Relaxed structures: Ca2Pt2Pd2P3

In Ca2Pt2Pd2P3, every Ca atom was replaced by Ba or La. Each began in the structure of Ca2Pt2Pd2P3, and the atoms and the lattice relaxed within its symmetry.

Ca2Pt2Pd2P3 (I-4m2), relaxed in r2SCAN:
{"group": "I-4m2", "cell": {"a": 4.112, "c": 19.006}, "sites": [["Ca", "4e", 0, 0, 0.3711], ["P", "2d", 0, 0.5, 0.75], ["P", "4e", 0, 0, 0.0737], ["Pd", "4f", 0, 0.5, 0.5008], ["Pt", "4e", 0, 0, 0.1949]]}

Ca2Pt2Pd2P3 (I-4m2), relaxed in HSE06:
{"group": "I-4m2", "cell": {"a": 4.129, "c": 18.815}, "sites": [["Ca", "4e", 0, 0, 0.1287], ["P", "2c", 0, 0.5, 0.25], ["P", "4e", 0, 0, 0.427], ["Pd", "4f", 0, 0.5, 0.0009], ["Pt", "4e", 0, 0, 0.3041]]}

Ca2Pt2Pd2P3 (I-4m2), relaxed in HSE12s:
{"group": "I-4m2", "cell": {"a": 4.127, "c": 18.781}, "sites": [["Ca", "4e", 0, 0, 0.1288], ["P", "2c", 0, 0.5, 0.25], ["P", "4e", 0, 0, 0.4271], ["Pd", "4f", 0, 0.5, 0.0008], ["Pt", "4e", 0, 0, 0.304]]}

Ba2Pt2Pd2P3 (I-4m2), relaxed in PBEsol:
{"group": "I-4m2", "cell": {"a": 4.274, "c": 19.374}, "sites": [["Ba", "4e", 0, 0, 0.3706], ["P", "2d", 0, 0.5, 0.75], ["P", "4e", 0, 0, 0.0695], ["Pd", "4f", 0, 0.5, 0.5004], ["Pt", "4e", 0, 0, 0.1948]]}

Ba2Pt2Pd2P3 (I-4m2), relaxed in HSE06:
{"group": "I-4m2", "cell": {"a": 4.327, "c": 19.367}, "sites": [["Ba", "4e", 0, 0, 0.1294], ["P", "2c", 0, 0.5, 0.25], ["P", "4e", 0, 0, 0.4311], ["Pd", "4f", 0, 0.5, 0.0006], ["Pt", "4e", 0, 0, 0.3044]]}

Ba2Pt2Pd2P3 (I-4m2), relaxed in HSE12s:
{"group": "I-4m2", "cell": {"a": 4.326, "c": 19.351}, "sites": [["Ba", "4e", 0, 0, 0.1295], ["P", "2c", 0, 0.5, 0.25], ["P", "4e", 0, 0, 0.4315], ["Pd", "4f", 0, 0.5, 0.0006], ["Pt", "4e", 0, 0, 0.3043]]}

La2Pt2Pd2P3 (I-4m2), relaxed in PBEsol:
{"group": "I-4m2", "cell": {"a": 4.15, "c": 19.178}, "sites": [["La", "4e", 0, 0, 0.1288], ["P", "2c", 0, 0.5, 0.25], ["P", "4e", 0, 0, 0.4277], ["Pd", "4f", 0, 0.5, 0.5002], ["Pt", "4e", 0, 0, 0.3038]]}

La2Pt2Pd2P3 (I-4m2), relaxed in HSE06:
{"group": "I-4m2", "cell": {"a": 4.181, "c": 19.254}, "sites": [["La", "4e", 0, 0, 0.1296], ["P", "2c", 0, 0.5, 0.25], ["P", "4e", 0, 0, 0.4281], ["Pd", "4f", 0, 0.5, 0.5001], ["Pt", "4e", 0, 0, 0.3036]]}

La2Pt2Pd2P3 (I-4m2), relaxed in HSE12s:
{"group": "I-4m2", "cell": {"a": 4.18, "c": 19.225}, "sites": [["La", "4e", 0, 0, 0.1297], ["P", "2c", 0, 0.5, 0.25], ["P", "4e", 0, 0, 0.4281], ["Pd", "4f", 0, 0.5, 0.5001], ["Pt", "4e", 0, 0, 0.3034]]}

Ba2Pt2Pd2P3 (I-4m2), held on the lattice of Ca2Pt2Pd2P3, relaxed in r2SCAN:
{"group": "I-4m2", "cell": {"a": 4.113, "c": 19.006}, "sites": [["Ba", "4e", 0, 0, 0.1294], ["P", "2c", 0, 0.5, 0.25], ["P", "4e", 0, 0, 0.4299], ["Pd", "4f", 0, 0.5, 0.0001], ["Pt", "4e", 0, 0, 0.3049]]}

Ba2Pt2Pd2P3 (I-4m2), held on the lattice of Ca2Pt2Pd2P3, relaxed in PBEsol:
{"group": "I-4m2", "cell": {"a": 4.084, "c": 18.874}, "sites": [["Ba", "4e", 0, 0, 0.1295], ["P", "2c", 0, 0.5, 0.25], ["P", "4e", 0, 0, 0.4296], ["Pd", "4f", 0, 0.5, 0.0001], ["Pt", "4e", 0, 0, 0.3049]]}

Ba2Pt2Pd2P3 (I-4m2), held on the lattice of Ca2Pt2Pd2P3, relaxed in HSE06:
{"group": "I-4m2", "cell": {"a": 4.129, "c": 18.813}, "sites": [["Ba", "4e", 0, 0, 0.129], ["P", "2c", 0, 0.5, 0.25], ["P", "4e", 0, 0, 0.4298], ["Pd", "4f", 0, 0.5, 0.0004], ["Pt", "4e", 0, 0, 0.3039]]}

Ba2Pt2Pd2P3 (I-4m2), held on the lattice of Ca2Pt2Pd2P3, relaxed in HSE12s:
{"group": "I-4m2", "cell": {"a": 4.127, "c": 18.778}, "sites": [["Ba", "4e", 0, 0, 0.3709], ["P", "2d", 0, 0.5, 0.75], ["P", "4e", 0, 0, 0.0698], ["Pd", "4f", 0, 0.5, 0.5004], ["Pt", "4e", 0, 0, 0.1961]]}
